Relaxed structures from a DFT study of La on Rh's site at the top of the slip by 1/6[11-2] on (111) in Rh (Fm-3m)

They can include metastable forms and reference structures, such as a clean host or a free molecule. Learned potentials proposed many of the starting structures, and made any amorphous part.

A guest at one site (LaRh119), relaxed in r2SCAN with the slip held:
120
Lattice="8.0634 -4.6554 0 0 9.3109 0 -0.5913 1.2104 22.0072" pbc="T T T"
Rh 5.377 -1.553 1.058
Rh 1.343 0.775 1.056
Rh 4.031 0.776 1.059
Rh 6.721 0.775 1.057
Rh -0.001 3.104 1.06
Rh 2.687 3.104 1.058
Rh 5.377 3.104 1.059
Rh 1.344 5.433 1.058
Rh 4.032 5.433 1.056
Rh 6.719 5.431 1.057
Rh -0.001 7.759 1.056
Rh 2.688 7.758 1.061
Rh 4.03 -0.776 3.241
Rh 6.72 -0.776 3.248
Rh 0.001 1.553 3.241
Rh 2.687 1.552 3.247
Rh 5.374 1.553 3.239
Rh 1.344 3.879 3.242
Rh 4.032 3.879 3.24
Rh 6.719 3.879 3.246
Rh 0.001 6.207 3.246
Rh 2.688 6.208 3.248
Rh 5.376 6.208 3.246
Rh 1.345 8.534 3.241
Rh 6.724 -2.333 5.442
Rh 2.688 0 5.432
Rh 5.397 -0.011 5.406
Rh 1.343 2.328 5.433
Rh 4.032 2.328 5.429
Rh 6.715 2.32 5.433
Rh 0.009 4.651 5.439
Rh 2.689 4.679 5.407
Rh 5.367 4.656 5.433
Rh 1.342 6.99 5.442
Rh 4.032 6.994 5.439
Rh -0.023 9.297 5.401
Rh 5.384 -1.553 7.627
Rh 1.309 0.756 7.57
Rh 4.063 0.759 7.583
Rh 6.73 0.767 7.617
Rh 0.015 3.098 7.643
Rh 2.689 3.141 7.583
Rh 5.362 3.096 7.631
Rh 1.348 5.44 7.625
Rh 4.029 5.444 7.616
Rh 6.709 5.423 7.616
Rh -0.012 7.753 7.616
Rh 2.69 7.776 7.643
Rh 4.06 -0.841 9.843
Rh 6.713 -0.769 9.823
Rh -0.091 1.554 9.81
Rh 5.468 1.56 9.809
Rh 1.303 3.936 9.839
Rh 6.722 3.881 9.812
Rh 4.085 3.956 9.809
Rh 0.004 6.203 9.827
Rh 2.69 6.198 9.822
Rh 5.374 6.213 9.827
Rh 1.299 8.453 9.812
La 2.692 1.553 9.961
Rh 4.793 -1.917 12.139
Rh 7.484 -1.893 12.113
Rh 0.741 0.428 12.12
Rh 6.12 0.443 12.115
Rh 4.774 2.756 12.128
Rh 7.468 2.762 12.115
Rh 0.736 5.109 12.138
Rh 3.444 5.08 12.114
Rh 6.127 5.086 12.114
Rh 2.103 7.429 12.112
Rh 3.498 0.359 12.263
Rh 2.061 2.849 12.263
Rh 7.472 -3.441 14.306
Rh 6.123 -1.12 14.309
Rh 2.093 1.208 14.333
Rh 4.799 1.221 14.342
Rh 7.467 1.216 14.314
Rh 3.457 3.544 14.342
Rh 6.14 3.545 14.321
Rh 2.092 5.863 14.308
Rh 4.786 5.858 14.314
Rh 0.756 8.193 14.306
Rh 3.438 -1.148 14.366
Rh 0.724 3.552 14.365
Rh 6.129 -2.671 16.501
Rh 2.092 -0.344 16.511
Rh 4.788 -0.342 16.512
Rh 7.467 -0.338 16.505
Rh 0.749 1.984 16.51
Rh 3.441 1.987 16.511
Rh 6.131 1.992 16.51
Rh 2.098 4.317 16.512
Rh 4.79 4.315 16.511
Rh 7.472 4.314 16.501
Rh 0.752 6.643 16.501
Rh 3.44 6.635 16.505
Rh 4.784 -1.895 18.693
Rh 7.469 -1.891 18.693
Rh 0.751 0.434 18.69
Rh 3.441 0.432 18.694
Rh 6.127 0.436 18.696
Rh 2.097 2.763 18.693
Rh 4.785 2.763 18.695
Rh 7.475 2.763 18.694
Rh 0.751 5.091 18.693
Rh 3.441 5.089 18.695
Rh 6.13 5.091 18.695
Rh 2.096 7.416 18.695
Rh 7.472 -3.444 20.879
Rh 3.44 -1.117 20.881
Rh 6.128 -1.118 20.879
Rh 2.096 1.211 20.877
Rh 4.783 1.212 20.883
Rh 7.473 1.211 20.88
Rh 0.754 3.538 20.878
Rh 3.438 3.535 20.881
Rh 6.129 3.538 20.88
Rh 2.096 5.865 20.879
Rh 4.784 5.865 20.88
Rh 0.754 8.194 20.88

A guest at one site (LaRh119), relaxed in r2SCAN with the slip held:
120
Lattice="8.0634 -4.6554 0 0 9.3109 0 -0.5913 1.2104 22.0072" pbc="T T T"
Rh 1.343 0.776 1.048
Rh 4.032 0.777 1.046
Rh 0 3.104 1.046
Rh 2.688 3.103 1.045
Rh 6.72 5.432 1.044
Rh 0.001 7.758 1.044
Rh 2.687 7.758 1.045
Rh 5.376 -1.552 1.053
Rh 6.72 0.776 1.054
Rh 5.375 3.103 1.055
Rh 1.344 5.433 1.054
Rh 4.032 5.431 1.053
Rh 4.054 -0.788 3.209
Rh 6.727 -0.777 3.246
Rh 5.37 1.547 3.246
Rh -0.002 1.554 3.231
Rh 2.688 1.552 3.232
Rh 1.345 3.904 3.21
Rh 4.025 3.877 3.247
Rh 6.697 3.867 3.207
Rh -0.001 6.213 3.246
Rh 2.69 6.213 3.245
Rh 5.379 6.204 3.245
Rh 1.344 8.534 3.23
Rh 2.723 -0.021 5.374
Rh 5.385 -0.008 5.433
Rh 6.71 2.322 5.432
Rh 1.345 2.372 5.375
Rh 5.366 4.649 5.43
Rh 0.002 4.666 5.436
Rh 2.686 4.668 5.433
Rh 4.041 6.981 5.436
Rh -0.039 9.286 5.365
Rh 6.734 -2.334 5.451
Rh 4.019 2.32 5.452
Rh 1.346 6.998 5.451
Rh 5.376 -1.551 7.643
Rh 4.105 0.776 7.649
Rh 6.718 0.773 7.64
Rh 5.376 3.104 7.637
Rh -0.036 3.17 7.645
Rh 2.725 3.167 7.646
Rh 1.346 5.431 7.642
Rh 4.028 5.431 7.64
Rh 6.645 5.432 7.636
Rh -0.037 7.694 7.637
Rh 2.727 7.695 7.649
La 1.343 0.777 7.722
Rh 4.015 -0.761 9.841
Rh 5.405 1.558 9.839
Rh 1.348 3.859 9.839
Rh 4.053 3.903 9.839
Rh 6.727 3.885 9.812
Rh -0.003 6.181 9.834
Rh 5.353 6.218 9.833
Rh 6.709 -0.769 9.853
Rh 2.688 6.194 9.854
Rh -0.077 1.569 9.965
Rh 2.78 1.606 9.959
Rh 1.32 8.458 9.964
Rh 4.789 -1.893 12.123
Rh 6.117 0.443 12.127
Rh 4.775 2.757 12.12
Rh 7.477 2.764 12.106
Rh 0.754 5.094 12.123
Rh 3.442 5.076 12.128
Rh 6.132 5.094 12.106
Rh 7.464 -1.864 12.18
Rh 0.764 0.441 12.168
Rh 3.438 0.414 12.161
Rh 2.078 2.77 12.161
Rh 2.119 7.397 12.18
Rh 7.469 -3.447 14.319
Rh 3.446 -1.124 14.328
Rh 6.125 -1.113 14.316
Rh 2.098 1.211 14.325
Rh 4.785 1.213 14.313
Rh 7.471 1.214 14.302
Rh 0.75 3.545 14.326
Rh 3.443 3.538 14.313
Rh 6.129 3.539 14.298
Rh 2.098 5.862 14.316
Rh 4.787 5.863 14.302
Rh 0.749 8.19 14.319
Rh 6.126 -2.668 16.496
Rh 2.098 -0.344 16.5
Rh 4.784 -0.339 16.501
Rh 7.471 -0.337 16.498
Rh 0.752 1.986 16.5
Rh 3.443 1.989 16.499
Rh 6.129 1.988 16.492
Rh 2.097 4.313 16.5
Rh 4.786 4.314 16.493
Rh 7.469 4.312 16.493
Rh 0.752 6.64 16.498
Rh 3.442 6.638 16.499
Rh 4.785 -1.893 18.685
Rh 7.473 -1.893 18.682
Rh 0.751 0.435 18.681
Rh 3.44 0.435 18.687
Rh 6.129 0.436 18.686
Rh 2.095 2.761 18.684
Rh 4.785 2.763 18.686
Rh 7.473 2.763 18.683
Rh 0.753 5.09 18.684
Rh 3.441 5.088 18.686
Rh 6.127 5.09 18.682
Rh 2.097 7.417 18.685
Rh 7.472 -3.445 20.868
Rh 3.441 -1.118 20.871
Rh 6.128 -1.117 20.872
Rh 2.095 1.211 20.868
Rh 4.786 1.21 20.871
Rh 7.472 1.212 20.871
Rh 0.752 3.539 20.869
Rh 3.441 3.538 20.873
Rh 6.127 3.538 20.87
Rh 2.097 5.867 20.87
Rh 4.783 5.865 20.871
Rh 0.752 8.192 20.872

A guest at one site (LaRh119), relaxed in r2SCAN with the slip held:
120
Lattice="8.0634 -4.6554 0 0 9.3109 0 -0.5913 1.2104 22.0072" pbc="T T T"
Rh 1.344 0.774 1.032
Rh 4.056 0.761 1.012
Rh -0.003 3.106 1.032
Rh 2.69 3.105 1.033
Rh 6.696 5.417 1.013
Rh 1.344 5.459 1.012
Rh 5.38 -1.557 1.052
Rh 6.727 0.774 1.052
Rh 5.371 3.098 1.052
Rh 4.025 5.43 1.052
Rh -0.002 7.766 1.052
Rh 2.69 7.766 1.052
Rh 4.043 -0.781 3.243
Rh -0.045 1.525 3.166
Rh 2.733 1.525 3.165
Rh 5.386 1.545 3.244
Rh 1.344 3.935 3.165
Rh 6.708 3.874 3.243
Rh 0.001 6.22 3.243
Rh 2.687 6.219 3.244
Rh 5.364 6.2 3.242
Rh 6.731 -0.783 3.257
Rh 4.021 3.872 3.258
Rh 1.344 8.547 3.258
Rh 6.643 -2.326 5.457
Rh 2.727 -0.065 5.46
Rh 5.376 0.001 5.458
La 1.341 2.325 5.451
Rh 4.107 2.328 5.461
Rh 6.721 2.328 5.458
Rh -0.038 4.721 5.457
Rh 2.726 4.722 5.459
Rh 5.375 4.655 5.457
Rh 1.345 6.983 5.459
Rh 4.032 6.983 5.457
Rh -0.039 9.244 5.458
Rh 5.363 -1.543 7.666
Rh 1.343 0.726 7.748
Rh 4.02 0.782 7.655
Rh 6.709 0.779 7.669
Rh -0.042 3.127 7.748
Rh 2.734 3.131 7.745
Rh 5.387 3.111 7.668
Rh 1.344 5.418 7.653
Rh 4.042 5.437 7.667
Rh 6.73 5.438 7.652
Rh 0.001 7.745 7.665
Rh 2.686 7.747 7.669
Rh 4.023 -0.775 9.843
Rh 6.727 3.881 9.839
Rh -0.004 6.199 9.844
Rh 2.693 6.202 9.85
Rh 5.381 6.213 9.84
Rh 6.698 -0.758 9.895
Rh -0.011 1.546 9.872
Rh 2.691 1.55 9.868
Rh 5.373 1.559 9.85
Rh 1.343 3.883 9.868
Rh 4.054 3.893 9.894
Rh 1.35 8.506 9.895
Rh 4.785 -1.894 12.121
Rh 7.473 -1.892 12.138
Rh 0.754 0.434 12.139
Rh 3.443 0.432 12.132
Rh 6.125 0.437 12.131
Rh 2.096 2.761 12.132
Rh 4.786 2.761 12.137
Rh 7.471 2.763 12.12
Rh 0.752 5.093 12.132
Rh 3.439 5.091 12.137
Rh 6.128 5.09 12.117
Rh 2.096 7.414 12.131
Rh 7.47 -3.446 14.304
Rh 3.44 -1.119 14.303
Rh 6.126 -1.117 14.307
Rh 2.097 1.21 14.307
Rh 4.784 1.211 14.308
Rh 7.471 1.211 14.303
Rh 0.754 3.539 14.306
Rh 3.442 3.539 14.307
Rh 6.13 3.538 14.302
Rh 2.096 5.865 14.306
Rh 4.785 5.867 14.304
Rh 0.753 8.193 14.308
Rh 6.127 -2.669 16.487
Rh 2.097 -0.341 16.49
Rh 4.785 -0.342 16.49
Rh 7.474 -0.341 16.486
Rh 0.752 1.987 16.485
Rh 3.44 1.987 16.491
Rh 6.129 1.987 16.488
Rh 2.095 4.313 16.488
Rh 4.784 4.313 16.488
Rh 7.473 4.315 16.489
Rh 0.752 6.643 16.489
Rh 3.44 6.641 16.488
Rh 4.782 -1.894 18.675
Rh 7.472 -1.894 18.673
Rh 0.753 0.434 18.676
Rh 3.442 0.433 18.676
Rh 6.128 0.434 18.677
Rh 2.096 2.762 18.673
Rh 4.787 2.761 18.675
Rh 7.472 2.764 18.675
Rh 0.752 5.091 18.674
Rh 3.442 5.09 18.677
Rh 6.126 5.089 18.675
Rh 2.097 7.419 18.674
Rh 7.472 -3.446 20.857
Rh 3.44 -1.118 20.866
Rh 6.128 -1.118 20.857
Rh 2.096 1.21 20.857
Rh 4.786 1.21 20.866
Rh 7.472 1.211 20.857
Rh 0.752 3.539 20.86
Rh 3.441 3.539 20.857
Rh 6.128 3.538 20.866
Rh 2.097 5.866 20.857
Rh 4.783 5.865 20.866
Rh 0.752 8.196 20.867

A guest at one site (LaRh119), relaxed in r2SCAN with the slip held:
120
Lattice="8.0634 -4.6554 0 0 9.3109 0 -0.5913 1.2104 22.0072" pbc="T T T"
Rh 5.387 -1.557 1.048
Rh 1.299 0.749 0.973
Rh 4.076 0.75 0.971
Rh 6.731 0.769 1.047
Rh 2.688 3.157 0.972
Rh 1.345 5.444 1.047
Rh 4.031 5.443 1.047
Rh 6.708 5.424 1.047
Rh -0.012 7.754 1.048
Rh 0.012 3.097 1.061
Rh 5.364 3.096 1.063
Rh 2.688 7.772 1.062
Rh 4.069 -0.841 3.263
Rh 6.719 -0.776 3.262
Rh -0.078 1.553 3.26
La 2.689 1.553 3.262
Rh 5.454 1.552 3.263
Rh 1.304 3.945 3.26
Rh 4.072 3.946 3.261
Rh 6.72 3.879 3.263
Rh 0.001 6.207 3.262
Rh 2.688 6.207 3.261
Rh 5.375 6.207 3.262
Rh 1.305 8.468 3.261
Rh 6.71 -2.321 5.477
Rh 5.364 0.007 5.463
Rh 6.73 2.335 5.478
Rh 2.687 4.642 5.462
Rh -0.012 4.661 5.477
Rh 5.387 4.66 5.477
Rh 1.344 6.973 5.477
Rh 4.032 6.97 5.477
Rh 0.012 9.318 5.463
Rh 2.689 -0.054 5.555
Rh 1.3 2.355 5.555
Rh 4.075 2.352 5.555
Rh 5.367 -1.55 7.663
Rh 1.344 0.775 7.684
Rh 4.034 0.774 7.686
Rh 6.714 0.781 7.664
Rh -0.026 3.118 7.705
Rh 2.687 3.106 7.685
Rh 5.403 3.12 7.705
Rh 1.342 5.424 7.662
Rh 4.033 5.423 7.663
Rh 6.725 5.437 7.664
Rh 2.687 7.73 7.705
Rh 0.008 7.76 7.664
Rh 6.715 -0.775 9.848
Rh 6.723 3.882 9.845
Rh 0.002 6.207 9.845
Rh 2.687 6.203 9.846
Rh 5.376 6.209 9.845
Rh 4.031 -0.779 9.856
Rh -0.001 1.55 9.856
Rh 2.689 1.553 9.853
Rh 5.377 1.552 9.856
Rh 1.342 3.881 9.855
Rh 4.033 3.882 9.857
Rh 1.342 8.535 9.856
Rh 4.785 -1.895 12.121
Rh 7.471 -1.891 12.124
Rh 0.752 0.434 12.123
Rh 3.44 0.433 12.123
Rh 6.13 0.435 12.121
Rh 2.095 2.76 12.121
Rh 4.785 2.762 12.124
Rh 7.472 2.762 12.117
Rh 0.752 5.092 12.121
Rh 3.442 5.091 12.12
Rh 6.128 5.09 12.118
Rh 2.098 7.417 12.125
Rh 7.47 -3.445 14.296
Rh 3.441 -1.117 14.298
Rh 6.129 -1.118 14.298
Rh 2.096 1.212 14.294
Rh 4.784 1.21 14.297
Rh 7.473 1.211 14.297
Rh 0.754 3.538 14.295
Rh 3.438 3.537 14.294
Rh 6.128 3.538 14.296
Rh 2.097 5.866 14.296
Rh 4.784 5.866 14.297
Rh 0.753 8.194 14.297
Rh 6.126 -2.67 16.479
Rh 2.096 -0.342 16.481
Rh 4.786 -0.342 16.48
Rh 7.472 -0.342 16.481
Rh 0.753 1.985 16.477
Rh 3.44 1.986 16.476
Rh 6.13 1.986 16.479
Rh 2.096 4.315 16.478
Rh 4.785 4.314 16.48
Rh 7.47 4.313 16.478
Rh 0.753 6.644 16.479
Rh 3.441 6.643 16.479
Rh 4.784 -1.894 18.672
Rh 7.472 -1.893 18.662
Rh 0.753 0.434 18.661
Rh 3.44 0.434 18.661
Rh 6.13 0.434 18.671
Rh 2.096 2.763 18.664
Rh 4.785 2.763 18.661
Rh 7.472 2.762 18.672
Rh 0.752 5.09 18.662
Rh 3.441 5.09 18.662
Rh 6.127 5.089 18.671
Rh 2.097 7.42 18.671
Rh 7.449 -3.46 20.825
Rh 2.096 1.209 20.845
Rh 4.809 1.197 20.824
Rh 0.75 3.54 20.845
Rh 3.442 3.539 20.845
Rh 2.097 5.893 20.824
Rh 3.442 -1.11 20.865
Rh 6.133 -1.123 20.864
Rh 7.479 1.209 20.865
Rh 6.124 3.533 20.865
Rh 4.777 5.864 20.865
Rh 0.75 8.201 20.865

A guest at one site (LaRh119), relaxed in r2SCAN with the slip held:
120
Lattice="8.0634 -4.6554 0 0 9.3109 0 -0.5913 1.2104 22.0072" pbc="T T T"
Rh 5.376 -1.551 1.066
Rh 8.025 -1.485 1.065
La 1.344 0.775 1.068
Rh 4.109 0.776 1.067
Rh 6.721 0.776 1.066
Rh 8.025 3.038 1.068
Rh 5.376 3.104 1.067
Rh 2.726 3.17 1.066
Rh 1.344 5.431 1.066
Rh 4.031 5.431 1.067
Rh 6.642 5.432 1.066
Rh 2.727 7.693 1.069
Rh 4.02 -0.769 3.267
Rh 6.708 -0.77 3.281
Rh 5.387 1.559 3.282
Rh 1.344 3.866 3.266
Rh 4.043 3.885 3.281
Rh 6.731 3.886 3.267
Rh 0.001 6.195 3.281
Rh 2.687 6.194 3.282
Rh 5.365 6.215 3.281
Rh -0.045 1.577 3.359
Rh 2.734 1.579 3.358
Rh 1.343 8.482 3.358
Rh 6.695 -2.314 5.513
Rh 2.691 -0.002 5.492
Rh 5.371 0.005 5.473
Rh 1.344 2.33 5.492
Rh 4.055 2.342 5.513
Rh 6.727 2.329 5.473
Rh -0.002 4.648 5.472
Rh 2.69 4.648 5.472
Rh 5.381 4.661 5.473
Rh 1.343 6.956 5.512
Rh 4.024 6.985 5.472
Rh -0.002 9.31 5.493
Rh 5.373 -1.551 7.663
Rh 1.344 0.775 7.669
Rh 4.033 0.776 7.673
Rh 6.72 0.776 7.663
Rh 0 3.105 7.671
Rh 2.688 3.105 7.672
Rh 5.377 3.104 7.664
Rh 1.344 5.429 7.663
Rh 4.031 5.431 7.662
Rh 6.719 5.431 7.672
Rh -0.001 7.758 7.672
Rh 2.689 7.759 7.672
Rh 4.029 -0.778 9.841
Rh 6.717 -0.775 9.842
Rh 0.002 1.553 9.843
Rh 2.69 1.554 9.843
Rh 5.378 1.553 9.843
Rh 1.341 3.879 9.84
Rh 4.034 3.881 9.843
Rh 6.72 3.881 9.841
Rh 0.001 6.204 9.843
Rh 2.688 6.204 9.842
Rh 5.373 6.208 9.842
Rh 1.344 8.535 9.843
Rh 4.785 -1.893 12.113
Rh 7.472 -1.894 12.11
Rh 0.751 0.435 12.109
Rh 3.441 0.436 12.115
Rh 6.13 0.435 12.112
Rh 2.098 2.761 12.112
Rh 4.784 2.762 12.114
Rh 7.472 2.762 12.113
Rh 0.752 5.09 12.112
Rh 3.44 5.089 12.112
Rh 6.127 5.09 12.112
Rh 2.097 7.419 12.113
Rh 7.472 -3.446 14.284
Rh 3.441 -1.118 14.287
Rh 6.128 -1.117 14.289
Rh 2.096 1.211 14.285
Rh 4.787 1.21 14.288
Rh 7.472 1.212 14.287
Rh 0.753 3.538 14.284
Rh 3.442 3.539 14.29
Rh 6.127 3.538 14.287
Rh 2.096 5.868 14.286
Rh 4.782 5.865 14.287
Rh 0.753 8.193 14.288
Rh 6.128 -2.67 16.465
Rh 2.096 -0.342 16.466
Rh 4.786 -0.342 16.475
Rh 7.472 -0.341 16.466
Rh 0.752 1.987 16.469
Rh 3.441 1.986 16.465
Rh 6.128 1.986 16.476
Rh 2.097 4.314 16.466
Rh 4.782 4.314 16.475
Rh 7.472 4.313 16.465
Rh 0.753 6.644 16.475
Rh 3.44 6.642 16.475
Rh 7.469 -1.892 18.649
Rh 0.753 0.432 18.65
Rh 3.464 0.42 18.629
Rh 0.753 5.117 18.629
Rh 6.105 5.076 18.629
Rh 4.789 -1.899 18.669
Rh 6.136 0.433 18.669
Rh 2.099 2.763 18.65
Rh 4.779 2.757 18.669
Rh 7.47 2.77 18.669
Rh 3.433 5.088 18.669
Rh 2.099 7.425 18.67
Rh 2.141 1.186 20.783
Rh 0.753 3.591 20.785
Rh 7.427 5.84 20.784
Rh 3.452 -1.123 20.86
Rh 6.14 -1.124 20.874
Rh 4.795 1.203 20.86
Rh 7.473 1.223 20.859
Rh 3.429 3.531 20.875
Rh 6.117 3.533 20.86
Rh 2.095 5.877 20.86
Rh 4.773 5.858 20.86
Rh 0.753 8.207 20.875
